Relaxed structures from a DFT study of the hcp Ru(0001) / fcc Ir(111) junction

They can include metastable forms and reference structures, such as a clean host or a free molecule. Learned potentials proposed many of the starting structures, and made any amorphous part.

The stack (Ir40Ru40), relaxed in r2SCAN under constraints:
80
Lattice="7.1742 0 0 -1.0249 7.1006 0 0 0 33" pbc="T T F"
Ru 5.637 0.296 6.5
Ru 1.025 1.183 6.5
Ru 3.587 2.071 6.5
Ru 6.149 2.959 6.5
Ru 1.537 3.846 6.5
Ru 4.1 4.734 6.5
Ru -0.512 5.621 6.5
Ru 2.05 6.509 6.5
Ru 0 0 8.628
Ru 2.562 0.888 8.628
Ru 5.124 1.775 8.628
Ru 0.512 2.663 8.628
Ru 3.075 3.55 8.628
Ru 5.637 4.438 8.628
Ru 1.025 5.325 8.628
Ru 3.587 6.213 8.628
Ru 5.637 0.296 10.751
Ru 1.025 1.184 10.751
Ru 3.588 2.072 10.751
Ru 6.15 2.959 10.751
Ru 1.538 3.847 10.751
Ru 4.1 4.734 10.751
Ru -0.512 5.622 10.751
Ru 2.05 6.509 10.751
Ru 7.173 0 12.89
Ru 2.561 0.888 12.89
Ru 5.123 1.775 12.89
Ru 0.511 2.663 12.89
Ru 3.074 3.55 12.89
Ru 5.636 4.438 12.89
Ru 1.024 5.326 12.89
Ru 3.586 6.213 12.89
Ru 5.635 0.296 15.001
Ru 1.023 1.184 15.001
Ru 3.585 2.071 15.001
Ru 6.148 2.959 15.001
Ru 1.536 3.846 15.001
Ru 4.098 4.734 15.001
Ru -0.514 5.621 15.001
Ru 2.048 6.509 15.001
Ir 7.172 0.001 17.175
Ir 2.56 0.889 17.175
Ir 5.122 1.777 17.175
Ir 0.51 2.664 17.175
Ir 3.073 3.552 17.175
Ir 5.635 4.439 17.175
Ir 1.023 5.327 17.175
Ir 3.585 6.214 17.175
Ir 4.099 0.592 19.428
Ir 6.661 1.479 19.428
Ir 2.049 2.367 19.428
Ir 4.612 3.254 19.428
Ir 0 4.142 19.428
Ir 2.562 5.029 19.428
Ir 5.124 5.917 19.428
Ir 0.512 6.805 19.428
Ir 5.636 0.295 21.654
Ir 1.024 1.183 21.654
Ir 3.587 2.07 21.654
Ir 6.149 2.958 21.654
Ir 1.537 3.845 21.654
Ir 4.099 4.733 21.654
Ir -0.513 5.62 21.654
Ir 2.049 6.508 21.654
Ir 2.563 0.886 23.854
Ir 5.125 1.774 23.854
Ir 0.513 2.661 23.854
Ir 3.075 3.549 23.854
Ir 5.637 4.437 23.854
Ir 1.025 5.324 23.854
Ir 3.587 6.212 23.854
Ir -1.025 7.099 23.854
Ir 4.1 0.59 26.077
Ir 6.662 1.478 26.077
Ir 2.05 2.366 26.077
Ir 4.612 3.253 26.077
Ir 0 4.141 26.077
Ir 2.563 5.028 26.077
Ir 5.125 5.916 26.077
Ir 0.513 6.803 26.077

The stack (Ir40Ru40), relaxed in r2SCAN under constraints:
80
Lattice="7.1742 0 0 -1.0249 7.1006 0 0 0 33" pbc="T T F"
Ru 5.637 0.296 6.5
Ru 1.025 1.183 6.5
Ru 3.587 2.071 6.5
Ru 6.149 2.959 6.5
Ru 1.537 3.846 6.5
Ru 4.1 4.734 6.5
Ru -0.512 5.621 6.5
Ru 2.05 6.509 6.5
Ru 0 0 8.628
Ru 2.562 0.888 8.628
Ru 5.124 1.775 8.628
Ru 0.512 2.663 8.628
Ru 3.075 3.55 8.628
Ru 5.637 4.438 8.628
Ru 1.025 5.325 8.628
Ru 3.587 6.213 8.628
Ru 5.637 0.297 10.752
Ru 1.025 1.185 10.752
Ru 3.588 2.072 10.752
Ru 6.15 2.96 10.752
Ru 1.538 3.848 10.752
Ru 4.1 4.735 10.752
Ru -0.512 5.623 10.752
Ru 2.05 6.51 10.752
Ru 0 0 12.894
Ru 2.562 0.887 12.894
Ru 5.125 1.775 12.894
Ru 0.513 2.663 12.894
Ru 3.075 3.55 12.894
Ru 5.637 4.438 12.894
Ru 1.025 5.325 12.894
Ru 3.587 6.213 12.894
Ru 5.636 0.296 14.998
Ru 1.024 1.184 14.998
Ru 3.587 2.071 14.998
Ru 6.149 2.959 14.998
Ru 1.537 3.846 14.998
Ru 4.099 4.734 14.998
Ru -0.513 5.622 14.998
Ru 2.049 6.509 14.998
Ir 7.173 0 17.173
Ir 2.561 0.888 17.173
Ir 5.123 1.776 17.173
Ir 0.511 2.663 17.173
Ir 3.074 3.551 17.173
Ir 5.636 4.438 17.173
Ir 1.024 5.326 17.173
Ir 3.586 6.213 17.173
Ir 5.635 0.296 19.413
Ir 1.023 1.183 19.413
Ir 3.585 2.071 19.413
Ir 6.148 2.958 19.413
Ir 1.536 3.846 19.413
Ir 4.098 4.734 19.413
Ir -0.514 5.621 19.413
Ir 2.048 6.509 19.413
Ir 4.098 0.592 21.639
Ir 6.661 1.48 21.639
Ir 2.049 2.367 21.639
Ir 4.611 3.255 21.639
Ir -0.001 4.142 21.639
Ir 2.561 5.03 21.639
Ir 5.123 5.918 21.639
Ir 0.511 6.805 21.639
Ir 7.173 0 23.842
Ir 2.561 0.888 23.842
Ir 5.123 1.775 23.842
Ir 0.511 2.663 23.842
Ir 3.073 3.551 23.842
Ir 5.636 4.438 23.842
Ir 1.024 5.326 23.842
Ir 3.586 6.213 23.842
Ir 5.636 0.296 26.065
Ir 1.024 1.184 26.065
Ir 3.586 2.071 26.065
Ir 6.148 2.959 26.065
Ir 1.536 3.846 26.065
Ir 4.098 4.734 26.065
Ir -0.514 5.622 26.065
Ir 2.049 6.509 26.065

The stack (Ir40Ru40), relaxed in r2SCAN under constraints:
80
Lattice="7.1742 0 0 -1.0249 7.1006 0 0 0 33" pbc="T T F"
Ru 5.637 0.296 6.5
Ru 1.025 1.183 6.5
Ru 3.587 2.071 6.5
Ru 6.149 2.959 6.5
Ru 1.537 3.846 6.5
Ru 4.1 4.734 6.5
Ru -0.512 5.621 6.5
Ru 2.05 6.509 6.5
Ru 0 0 8.628
Ru 2.562 0.888 8.628
Ru 5.124 1.775 8.628
Ru 0.512 2.663 8.628
Ru 3.075 3.55 8.628
Ru 5.637 4.438 8.628
Ru 1.025 5.325 8.628
Ru 3.587 6.213 8.628
Ru 5.637 0.297 10.75
Ru 1.025 1.185 10.75
Ru 3.588 2.072 10.75
Ru 6.15 2.96 10.75
Ru 1.538 3.847 10.75
Ru 4.1 4.735 10.75
Ru -0.512 5.623 10.75
Ru 2.05 6.51 10.75
Ru 7.173 0.001 12.891
Ru 2.561 0.889 12.891
Ru 5.123 1.776 12.891
Ru 0.511 2.664 12.891
Ru 3.073 3.551 12.891
Ru 5.635 4.439 12.891
Ru 1.023 5.327 12.891
Ru 3.586 6.214 12.891
Ru 5.634 0.298 15.005
Ru 1.022 1.185 15.005
Ru 3.584 2.073 15.005
Ru 6.147 2.96 15.005
Ru 1.535 3.848 15.005
Ru 4.097 4.736 15.005
Ru -0.515 5.623 15.005
Ru 2.047 6.511 15.005
Ir 7.171 0.003 17.164
Ir 2.559 0.89 17.164
Ir 5.121 1.778 17.164
Ir 0.509 2.665 17.164
Ir 3.071 3.553 17.164
Ir 5.633 4.441 17.164
Ir 1.021 5.328 17.164
Ir 3.584 6.216 17.164
Ir 4.097 0.594 19.433
Ir 6.659 1.481 19.433
Ir 2.047 2.369 19.433
Ir 4.61 3.256 19.433
Ir -0.002 4.144 19.433
Ir 2.56 5.032 19.433
Ir 5.122 5.919 19.433
Ir 0.51 6.807 19.433
Ir 7.173 0.002 21.666
Ir 2.561 0.889 21.666
Ir 5.123 1.777 21.666
Ir 0.511 2.665 21.666
Ir 3.073 3.552 21.666
Ir 5.635 4.44 21.666
Ir 1.023 5.327 21.666
Ir 3.586 6.215 21.666
Ir 5.634 0.298 23.858
Ir 1.022 1.186 23.858
Ir 3.584 2.073 23.858
Ir 6.147 2.961 23.858
Ir 1.535 3.848 23.858
Ir 4.097 4.736 23.858
Ir -0.515 5.624 23.858
Ir 2.047 6.511 23.858
Ir 4.097 0.594 26.081
Ir 6.659 1.482 26.081
Ir 2.047 2.369 26.081
Ir 4.609 3.257 26.081
Ir -0.003 4.144 26.081
Ir 2.559 5.032 26.081
Ir 5.122 5.919 26.081
Ir 0.51 6.807 26.081

The stack (Ir40Ru40), relaxed in r2SCAN under constraints:
80
Lattice="7.1742 0 0 -1.0249 7.1006 0 0 0 33" pbc="T T F"
Ru 5.637 0.296 6.5
Ru 1.025 1.183 6.5
Ru 3.587 2.071 6.5
Ru 6.149 2.959 6.5
Ru 1.537 3.846 6.5
Ru 4.1 4.734 6.5
Ru -0.512 5.621 6.5
Ru 2.05 6.509 6.5
Ru 0 0 8.628
Ru 2.562 0.888 8.628
Ru 5.124 1.775 8.628
Ru 0.512 2.663 8.628
Ru 3.075 3.55 8.628
Ru 5.637 4.438 8.628
Ru 1.025 5.325 8.628
Ru 3.587 6.213 8.628
Ru 5.636 0.299 10.75
Ru 1.024 1.186 10.75
Ru 3.586 2.074 10.75
Ru 6.148 2.961 10.75
Ru 1.536 3.849 10.75
Ru 4.099 4.736 10.75
Ru -0.513 5.624 10.75
Ru 2.049 6.512 10.75
Ru 7.171 0.002 12.898
Ru 2.559 0.89 12.898
Ru 5.121 1.778 12.898
Ru 0.509 2.665 12.898
Ru 3.071 3.553 12.898
Ru 5.634 4.44 12.898
Ru 1.022 5.328 12.898
Ru 3.584 6.215 12.898
Ru 5.633 0.299 15.004
Ru 1.021 1.186 15.004
Ru 3.583 2.074 15.004
Ru 6.145 2.962 15.004
Ru 1.533 3.849 15.004
Ru 4.095 4.737 15.004
Ru -0.517 5.624 15.004
Ru 2.045 6.512 15.004
Ir 7.169 0.003 17.162
Ir 2.557 0.89 17.162
Ir 5.12 1.778 17.162
Ir 0.508 2.665 17.162
Ir 3.07 3.553 17.162
Ir 5.632 4.44 17.162
Ir 1.02 5.328 17.162
Ir 3.582 6.216 17.162
Ir 5.634 0.297 19.416
Ir 1.022 1.185 19.416
Ir 3.585 2.072 19.416
Ir 6.147 2.96 19.416
Ir 1.535 3.847 19.416
Ir 4.097 4.735 19.416
Ir -0.515 5.623 19.416
Ir 2.047 6.51 19.416
Ir 7.172 0.001 21.648
Ir 2.56 0.888 21.648
Ir 5.122 1.776 21.648
Ir 0.51 2.663 21.648
Ir 3.072 3.551 21.648
Ir 5.635 4.438 21.648
Ir 1.023 5.326 21.648
Ir 3.585 6.214 21.648
Ir 4.098 0.592 23.845
Ir 6.66 1.48 23.845
Ir 2.048 2.367 23.845
Ir 4.611 3.255 23.845
Ir -0.001 4.142 23.845
Ir 2.561 5.03 23.845
Ir 5.123 5.917 23.845
Ir 0.511 6.805 23.845
Ir 5.636 0.296 26.068
Ir 1.024 1.184 26.068
Ir 3.586 2.071 26.068
Ir 6.148 2.959 26.068
Ir 1.536 3.846 26.068
Ir 4.098 4.734 26.068
Ir -0.514 5.622 26.068
Ir 2.048 6.509 26.068

The stack (Ir40Ru40), relaxed in r2SCAN under constraints:
80
Lattice="7.1742 0 0 -1.0249 7.1006 0 0 0 33" pbc="T T F"
Ru 5.637 0.296 6.5
Ru 1.025 1.183 6.5
Ru 3.587 2.071 6.5
Ru 6.149 2.959 6.5
Ru 1.537 3.846 6.5
Ru 4.1 4.734 6.5
Ru -0.512 5.621 6.5
Ru 2.05 6.509 6.5
Ru 0 0 8.628
Ru 2.562 0.888 8.628
Ru 5.124 1.775 8.628
Ru 0.512 2.663 8.628
Ru 3.075 3.55 8.628
Ru 5.637 4.438 8.628
Ru 1.025 5.325 8.628
Ru 3.587 6.213 8.628
Ru 5.636 0.297 10.749
Ru 1.024 1.184 10.749
Ru 3.586 2.072 10.749
Ru 6.149 2.96 10.749
Ru 1.537 3.847 10.749
Ru 4.099 4.735 10.749
Ru -0.513 5.622 10.749
Ru 2.049 6.51 10.749
Ru 7.173 -0.001 12.878
Ru 2.561 0.887 12.878
Ru 5.123 1.774 12.878
Ru 0.511 2.662 12.878
Ru 3.073 3.55 12.878
Ru 5.635 4.437 12.878
Ru 1.023 5.325 12.878
Ru 3.586 6.212 12.878
Ru 5.634 0.297 15.011
Ru 1.022 1.185 15.011
Ru 3.584 2.072 15.011
Ru 6.147 2.96 15.011
Ru 1.535 3.847 15.011
Ru 4.097 4.735 15.011
Ru -0.515 5.623 15.011
Ru 2.047 6.51 15.011
Ir 4.098 0.592 17.222
Ir 6.661 1.48 17.222
Ir 2.049 2.367 17.222
Ir 4.611 3.255 17.222
Ir -0.001 4.142 17.222
Ir 2.561 5.03 17.222
Ir 5.123 5.918 17.222
Ir 0.511 6.805 17.222
Ir 7.169 0.002 19.462
Ir 2.558 0.889 19.462
Ir 5.12 1.777 19.462
Ir 0.508 2.665 19.462
Ir 3.07 3.552 19.462
Ir 5.632 4.44 19.462
Ir 1.02 5.327 19.462
Ir 3.582 6.215 19.462
Ir 5.632 0.298 21.687
Ir 1.02 1.185 21.687
Ir 3.582 2.073 21.687
Ir 6.144 2.961 21.687
Ir 1.532 3.848 21.687
Ir 4.094 4.736 21.687
Ir -0.517 5.623 21.687
Ir 2.045 6.511 21.687
Ir 4.094 0.594 23.888
Ir 6.656 1.482 23.888
Ir 2.044 2.369 23.888
Ir 4.606 3.257 23.888
Ir -0.006 4.144 23.888
Ir 2.556 5.032 23.888
Ir 5.119 5.919 23.888
Ir 0.507 6.807 23.888
Ir 7.168 0.002 26.111
Ir 2.556 0.89 26.111
Ir 5.119 1.777 26.111
Ir 0.507 2.665 26.111
Ir 3.069 3.553 26.111
Ir 5.631 4.44 26.111
Ir 1.019 5.328 26.111
Ir 3.581 6.215 26.111

The stack (Ir40Ru40), relaxed in r2SCAN under constraints:
80
Lattice="7.1742 0 0 -1.0249 7.1006 0 0 0 33" pbc="T T F"
Ru 5.637 0.296 6.5
Ru 1.025 1.183 6.5
Ru 3.587 2.071 6.5
Ru 6.149 2.959 6.5
Ru 1.537 3.846 6.5
Ru 4.1 4.734 6.5
Ru -0.512 5.621 6.5
Ru 2.05 6.509 6.5
Ru 0 0 8.628
Ru 2.562 0.888 8.628
Ru 5.124 1.775 8.628
Ru 0.512 2.663 8.628
Ru 3.075 3.55 8.628
Ru 5.637 4.438 8.628
Ru 1.025 5.325 8.628
Ru 3.587 6.213 8.628
Ru 4.1 4.736 10.748
Ru 5.637 0.296 10.752
Ru 1.022 1.182 10.751
Ru 3.588 2.071 10.751
Ru 6.15 2.958 10.751
Ru 1.536 3.849 10.751
Ru -0.514 5.623 10.752
Ru 2.047 6.511 10.751
Ru 7.171 0 12.893
Ru 2.557 0.881 12.882
Ru 5.126 1.774 12.884
Ru 0.503 2.66 12.883
Ru 3.076 3.556 12.874
Ru 5.634 4.44 12.89
Ru 1.02 5.33 12.884
Ru 3.585 6.214 12.89
Ru 5.637 0.297 15.014
Ru 1.013 1.175 15.009
Ir 3.59 2.065 15.018
Ru 6.143 2.956 15.014
Ir 1.526 3.852 15.018
Ru 4.102 4.742 15.008
Ru -0.517 5.625 15.014
Ru 2.043 6.507 15.014
Ir 7.169 0 17.181
Ir 2.56 0.874 17.194
Ru 5.126 1.773 17.188
Ir 0.493 2.664 17.193
Ir 3.076 3.559 17.202
Ir 5.638 4.437 17.182
Ru 1.016 5.333 17.188
Ir 3.58 6.22 17.183
Ir 4.102 0.594 19.421
Ir 6.656 1.483 19.414
Ir 2.047 2.365 19.431
Ir 4.609 3.251 19.418
Ir 0.001 4.146 19.422
Ir 2.557 5.027 19.417
Ir 5.123 5.917 19.431
Ir 0.515 6.8 19.414
Ir 5.636 0.295 21.652
Ir 1.025 1.184 21.659
Ir 3.587 2.069 21.652
Ir 6.147 2.955 21.654
Ir 1.536 3.846 21.652
Ir 4.1 4.734 21.659
Ir -0.513 5.62 21.652
Ir 2.047 6.506 21.654
Ir 2.563 0.886 23.854
Ir 5.125 1.774 23.854
Ir 0.513 2.661 23.854
Ir 3.075 3.549 23.854
Ir 5.637 4.437 23.854
Ir 1.025 5.324 23.854
Ir 3.587 6.212 23.854
Ir -1.025 7.099 23.854
Ir 4.1 0.59 26.077
Ir 6.662 1.478 26.077
Ir 2.05 2.366 26.077
Ir 4.612 3.253 26.077
Ir 0 4.141 26.077
Ir 2.563 5.028 26.077
Ir 5.125 5.916 26.077
Ir 0.513 6.803 26.077

The stack (Ir40Ru40), relaxed in r2SCAN under constraints:
80
Lattice="7.1742 0 0 -1.0249 7.1006 0 0 0 33" pbc="T T F"
Ru 5.637 0.296 6.5
Ru 1.025 1.183 6.5
Ru 3.587 2.071 6.5
Ru 6.149 2.959 6.5
Ru 1.537 3.846 6.5
Ru 4.1 4.734 6.5
Ru -0.512 5.621 6.5
Ru 2.05 6.509 6.5
Ru 0 0 8.628
Ru 2.562 0.888 8.628
Ru 5.124 1.775 8.628
Ru 0.512 2.663 8.628
Ru 3.075 3.55 8.628
Ru 5.637 4.438 8.628
Ru 1.025 5.325 8.628
Ru 3.587 6.213 8.628
Ru 5.638 0.3 10.75
Ru 1.025 1.185 10.75
Ru 4.101 4.732 10.75
Ru -0.509 5.62 10.75
Ru 2.053 6.51 10.749
Ru 3.588 2.07 10.751
Ru 6.151 2.957 10.753
Ru 1.539 3.845 10.75
Ru 0 0.008 12.88
Ru 2.564 0.887 12.887
Ru 5.125 1.773 12.893
Ru 0.514 2.66 12.89
Ru 3.074 3.544 12.881
Ru 5.638 4.434 12.876
Ru 1.029 5.324 12.879
Ru 3.584 6.221 12.881
Ru 5.635 0.306 15.012
Ru 1.026 1.19 15.007
Ru 3.588 2.065 15.013
Ru 6.149 2.951 15.016
Ru 1.538 3.839 15.007
Ir 4.097 4.728 15.015
Ir -0.508 5.622 15.014
Ru 2.049 6.515 15.008
Ir 7.16 0.011 17.19
Ir 2.572 0.892 17.18
Ru 5.128 1.786 17.172
Ir 0.493 2.664 17.178
Ir 3.092 3.538 17.19
Ru 5.636 4.419 17.196
Ir 1.022 5.319 17.191
Ir 3.597 6.226 17.189
Ir 4.106 0.591 19.415
Ir 6.661 1.476 19.415
Ir 2.056 2.367 19.424
Ir 4.622 3.253 19.408
Ir -0.005 4.141 19.415
Ir 2.562 5.028 19.424
Ir 5.128 5.91 19.42
Ir 0.515 6.804 19.427
Ir 6.152 2.956 21.647
Ir -0.51 5.618 21.649
Ir 5.639 0.296 21.652
Ir 1.029 1.181 21.652
Ir 3.59 2.066 21.652
Ir 1.544 3.842 21.653
Ir 4.103 4.732 21.652
Ir 2.053 6.505 21.652
Ir 2.567 0.884 23.851
Ir 5.129 1.772 23.851
Ir 0.517 2.66 23.851
Ir 3.08 3.547 23.851
Ir 5.642 4.435 23.851
Ir 1.03 5.322 23.851
Ir 3.592 6.21 23.851
Ir -1.02 7.097 23.851
Ir 4.105 0.589 26.074
Ir 6.667 1.476 26.074
Ir 2.055 2.364 26.074
Ir 4.617 3.251 26.074
Ir 0.005 4.139 26.074
Ir 2.567 5.026 26.074
Ir 5.129 5.914 26.074
Ir 0.517 6.802 26.074

The stack (Ir40Ru40), relaxed in r2SCAN under constraints:
80
Lattice="7.1742 0 0 -1.0249 7.1006 0 0 0 33" pbc="T T F"
Ru 5.637 0.296 6.5
Ru 1.025 1.183 6.5
Ru 3.587 2.071 6.5
Ru 6.149 2.959 6.5
Ru 1.537 3.846 6.5
Ru 4.1 4.734 6.5
Ru -0.512 5.621 6.5
Ru 2.05 6.509 6.5
Ru 0 0 8.628
Ru 2.562 0.888 8.628
Ru 5.124 1.775 8.628
Ru 0.512 2.663 8.628
Ru 3.075 3.55 8.628
Ru 5.637 4.438 8.628
Ru 1.025 5.325 8.628
Ru 3.587 6.213 8.628
Ru 6.151 2.961 10.749
Ru 4.098 4.734 10.749
Ru 5.636 0.299 10.751
Ru 1.027 1.183 10.751
Ru 3.585 2.072 10.752
Ru 1.536 3.845 10.753
Ru -0.508 5.622 10.752
Ru 2.048 6.509 10.752
Ru 0.006 0.002 12.885
Ru 2.557 0.887 12.892
Ru 5.122 1.779 12.88
Ru 0.51 2.665 12.891
Ru 3.068 3.547 12.882
Ru 5.642 4.436 12.882
Ru 1.02 5.327 12.895
Ru 3.582 6.213 12.875
Ir 5.638 0.302 15.017
Ru 1.027 1.185 15.013
Ru 3.577 2.071 15.009
Ru 6.155 2.959 15.009
Ru 1.529 3.846 15.013
Ir 4.093 4.727 15.012
Ru -0.505 5.624 15.02
Ru 2.037 6.509 15.014
Ir 2.54 0.871 17.181
Ir 5.132 1.774 17.194
Ir 0.509 2.666 17.182
Ir 3.053 3.554 17.193
Ir 5.659 4.454 17.192
Ru 1.008 5.339 17.175
Ir 3.577 6.215 17.203
Ru -1.006 7.094 17.187
Ir 4.1 0.588 19.425
Ir 6.665 1.475 19.424
Ir 2.051 2.37 19.426
Ir 4.614 3.252 19.426
Ir 0.001 4.146 19.418
Ir 2.56 5.033 19.42
Ir 5.128 5.919 19.422
Ir 0.507 6.803 19.411
Ir 5.638 0.294 21.652
Ir 1.025 1.184 21.655
Ir 3.586 2.069 21.652
Ir 6.149 2.958 21.658
Ir 1.537 3.845 21.652
Ir 4.1 4.731 21.659
Ir -0.511 5.621 21.651
Ir 2.051 6.507 21.656
Ir 2.563 0.886 23.854
Ir 5.125 1.774 23.854
Ir 0.513 2.661 23.854
Ir 3.075 3.549 23.854
Ir 5.637 4.437 23.854
Ir 1.025 5.324 23.854
Ir 3.587 6.212 23.854
Ir -1.025 7.099 23.854
Ir 4.1 0.59 26.077
Ir 6.662 1.478 26.077
Ir 2.05 2.366 26.077
Ir 4.612 3.253 26.077
Ir 0 4.141 26.077
Ir 2.563 5.028 26.077
Ir 5.125 5.916 26.077
Ir 0.513 6.803 26.077

One of the parted halves (Ru40), relaxed in r2SCAN with the first 16 atoms held:
40
Lattice="7.1742 0 0 -1.0249 7.1006 0 0 0 33" pbc="T T F"
Ru 5.637 0.296 6.5
Ru 1.025 1.183 6.5
Ru 3.587 2.071 6.5
Ru 6.149 2.959 6.5
Ru 1.537 3.846 6.5
Ru 4.1 4.734 6.5
Ru -0.512 5.621 6.5
Ru 2.05 6.509 6.5
Ru 0 0 8.628
Ru 2.562 0.888 8.628
Ru 5.124 1.775 8.628
Ru 0.512 2.663 8.628
Ru 3.075 3.55 8.628
Ru 5.637 4.438 8.628
Ru 1.025 5.325 8.628
Ru 3.587 6.213 8.628
Ru 5.639 0.297 10.756
Ru 1.027 1.185 10.756
Ru 3.589 2.072 10.756
Ru 6.151 2.96 10.756
Ru 1.54 3.847 10.756
Ru 4.102 4.735 10.756
Ru -0.51 5.622 10.756
Ru 2.052 6.51 10.756
Ru 0 -0.001 12.901
Ru 2.562 0.887 12.901
Ru 5.124 1.775 12.902
Ru 0.513 2.662 12.901
Ru 3.075 3.55 12.902
Ru 5.637 4.437 12.901
Ru 1.025 5.325 12.901
Ru 3.587 6.212 12.901
Ru 5.637 0.298 14.947
Ru 1.025 1.184 14.948
Ru 3.587 2.072 14.947
Ru 6.15 2.958 14.947
Ru 1.538 3.848 14.947
Ru 4.1 4.735 14.948
Ru -0.512 5.623 14.947
Ru 2.05 6.509 14.947

One of the parted halves (Ir40), relaxed in r2SCAN with the first 16 atoms held:
40
Lattice="7.1742 0 0 -1.0249 7.1006 0 0 0 33" pbc="T T F"
Ir 2.563 0.886 23.854
Ir 5.125 1.774 23.854
Ir 0.513 2.661 23.854
Ir 3.075 3.549 23.854
Ir 5.637 4.437 23.854
Ir 1.025 5.324 23.854
Ir 3.587 6.212 23.854
Ir -1.025 7.099 23.854
Ir 4.1 0.59 26.077
Ir 6.662 1.478 26.077
Ir 2.05 2.366 26.077
Ir 4.612 3.253 26.077
Ir 0 4.141 26.077
Ir 2.563 5.028 26.077
Ir 5.125 5.916 26.077
Ir 0.513 6.803 26.077
Ir 2.563 0.885 17.251
Ir 5.125 1.773 17.252
Ir 0.513 2.661 17.251
Ir 3.075 3.548 17.251
Ir 5.637 4.436 17.251
Ir 1.025 5.324 17.251
Ir 3.587 6.211 17.251
Ir -1.025 7.099 17.251
Ir 4.099 0.59 19.426
Ir 6.661 1.478 19.427
Ir 2.049 2.366 19.426
Ir 4.611 3.253 19.426
Ir -0.001 4.141 19.426
Ir 2.561 5.028 19.426
Ir 5.123 5.916 19.426
Ir 0.512 6.803 19.426
Ir 5.636 0.294 21.644
Ir 1.025 1.182 21.644
Ir 3.587 2.07 21.644
Ir 6.149 2.957 21.645
Ir 1.537 3.845 21.644
Ir 4.099 4.732 21.644
Ir -0.513 5.62 21.644
Ir 2.049 6.508 21.645
